Relaxed point defects in TiSc3C2 (R-3m)

Each is one defect in a periodic cell, named by the atoms that it adds and removes. Nearby atoms may have rearranged, and its site needn't be the most stable one. Unless it was free, the lattice is the bulk crystal's, which may come from another functional.

O in place of one C atom (C31OSc48Ti16), relaxed in r2SCAN:
96
Lattice="6.5438 -3.7781 10.6615 -6.5438 -3.7781 10.6615 0 -7.5561 -10.6615" pbc="T T T"
C -1.533 -8.438 -8.06
C 1.533 -8.438 -8.06
C 0 -5.787 -8.06
Ti 0 -7.555 -6.958
C 0 -3.778 -5.331
Sc -1.736 -8.559 -3.962
Sc 1.736 -8.559 -3.962
Sc 0 -5.549 -3.971
Sc 0 -9.573 -1.356
Sc -3.341 -9.478 -1.394
Sc 3.341 -9.478 -1.394
Sc -1.737 -6.554 -1.362
Sc 1.737 -6.554 -1.362
Sc 0 -3.709 -1.405
C -3.272 -5.667 0
C 3.272 -5.667 0
C 0 0 0
Ti -5.109 -10.505 1.302
Ti 5.109 -10.505 1.302
Ti 0 -1.655 1.301
Sc -1.577 -10.378 1.414
Sc 1.577 -10.378 1.414
Sc -3.237 -7.485 1.398
Sc 3.237 -7.485 1.398
Sc -1.679 -4.792 1.397
Sc 1.679 -4.792 1.397
Ti 0 -7.566 1.615
C -1.639 -12.237 2.612
C 1.639 -12.237 2.612
C 0 -9.344 2.7
C -1.53 -6.677 2.726
C 1.53 -6.677 2.726
C -4.889 -6.643 2.666
C 4.889 -6.643 2.666
C -3.239 -3.776 2.663
C 3.239 -3.776 2.663
Sc -3.311 -11.404 3.93
Sc 3.311 -11.404 3.93
Sc 0 -11.256 3.923
Sc -4.988 -8.498 3.934
Sc 4.988 -8.498 3.934
Sc -3.211 -5.702 3.925
Sc 3.211 -5.702 3.925
Sc -1.679 -2.765 3.931
Sc 1.679 -2.765 3.931
Ti -1.433 -8.395 4.021
Ti 1.433 -8.395 4.021
Ti 0 -5.908 4.025
C 0 -7.556 5.331
C -3.272 -1.889 5.331
C 3.272 -1.889 5.331
Ti 0 -9.205 6.636
Ti -1.433 -6.718 6.641
Ti 1.433 -6.718 6.641
Sc -1.679 -12.347 6.73
Sc 1.679 -12.347 6.73
Sc -3.211 -9.41 6.736
Sc 3.211 -9.41 6.736
Sc -4.988 -6.615 6.727
Sc 4.988 -6.615 6.727
Sc 0 -3.856 6.738
Sc -3.311 -3.708 6.732
Sc 3.311 -3.708 6.732
C -1.53 -8.435 7.935
C 1.53 -8.435 7.935
C -3.239 -11.337 7.999
C 3.239 -11.337 7.999
C -4.889 -8.47 7.996
C 4.889 -8.47 7.996
C 0 -5.769 7.961
C -1.639 -2.875 8.049
C 1.639 -2.875 8.049
Ti 0 -7.546 9.046
Sc -1.577 -4.734 9.247
Sc 1.577 -4.734 9.247
Sc -1.679 -10.32 9.264
Sc 1.679 -10.32 9.264
Sc -3.237 -7.627 9.264
Sc 3.237 -7.627 9.264
Ti 0 -13.457 9.361
Ti -5.109 -4.607 9.359
Ti 5.109 -4.607 9.359
O 0 -3.778 10.662
Sc -1.737 -8.558 12.024
Sc 1.737 -8.558 12.024
Sc 0 -5.539 12.018
Sc 0 -11.404 12.067
Sc -3.341 -5.635 12.055
Sc 3.341 -5.635 12.055
Sc 0 -9.564 14.633
Sc -1.736 -6.553 14.624
Sc 1.736 -6.553 14.624
Ti 0 -7.557 17.619
C 0 -9.325 18.721
C -1.533 -6.675 18.722
C 1.533 -6.675 18.722
